Relaxed structures from a DFT study of anatase TiO2 with 7 Ge for Ti in 8 formula units; one quasi-random cell, stress-free

They can include metastable forms, forms that only their symmetry keeps from distorting, and reference structures, such as a clean host or a free molecule. Many lattices were held, and may come from another functional. Learned potentials proposed many of the starting structures, and made any amorphous part.

A crystal, started in the anatase structure (Ge7TiO16), relaxed in PBEsol with the lattice free:
{"group": "P-42m", "cell": {"a": 5.264, "c": 9.208}, "sites": [["Ge", "1c", 0, 0, 0.5], ["Ge", "2e", 0, 0.5, 0], ["Ge", "4n", 0.249, 0.249, 0.7533], ["O", "2g", 0, 0, 0.2925], ["O", "2h", 0.5, 0.5, 0.2883], ["O", "4m", 0, 0.5, 0.204], ["O", "4n", 0.2477, 0.2477, 0.5487], ["O", "4n", 0.249, 0.249, 0.9571], ["Ti", "1b", 0.5, 0.5, 0.5]]}

A crystal, started in the anatase structure (Ge7TiO16), relaxed in r2SCAN+rVV10 with the lattice free:
{"group": "P-42m", "cell": {"a": 5.244, "c": 9.132}, "sites": [["Ge", "1c", 0, 0, 0.5], ["Ge", "2e", 0, 0.5, 0], ["Ge", "4n", 0.2489, 0.2489, 0.7535], ["O", "2g", 0, 0, 0.2908], ["O", "2h", 0.5, 0.5, 0.2862], ["O", "4m", 0, 0.5, 0.2053], ["O", "4n", 0.247, 0.247, 0.5475], ["O", "4n", 0.249, 0.249, 0.9585], ["Ti", "1b", 0.5, 0.5, 0.5]]}

A crystal, started in the anatase structure (Ge7TiO16), relaxed in LDA with the lattice free:
{"group": "P-42m", "cell": {"a": 5.213, "c": 9.149}, "sites": [["Ge", "1c", 0, 0, 0.5], ["Ge", "2e", 0, 0.5, 0], ["Ge", "4n", 0.249, 0.249, 0.7533], ["O", "2g", 0, 0, 0.2921], ["O", "2h", 0.5, 0.5, 0.2879], ["O", "4m", 0, 0.5, 0.2043], ["O", "4n", 0.2475, 0.2475, 0.5485], ["O", "4n", 0.249, 0.249, 0.9573], ["Ti", "1b", 0.5, 0.5, 0.5]]}
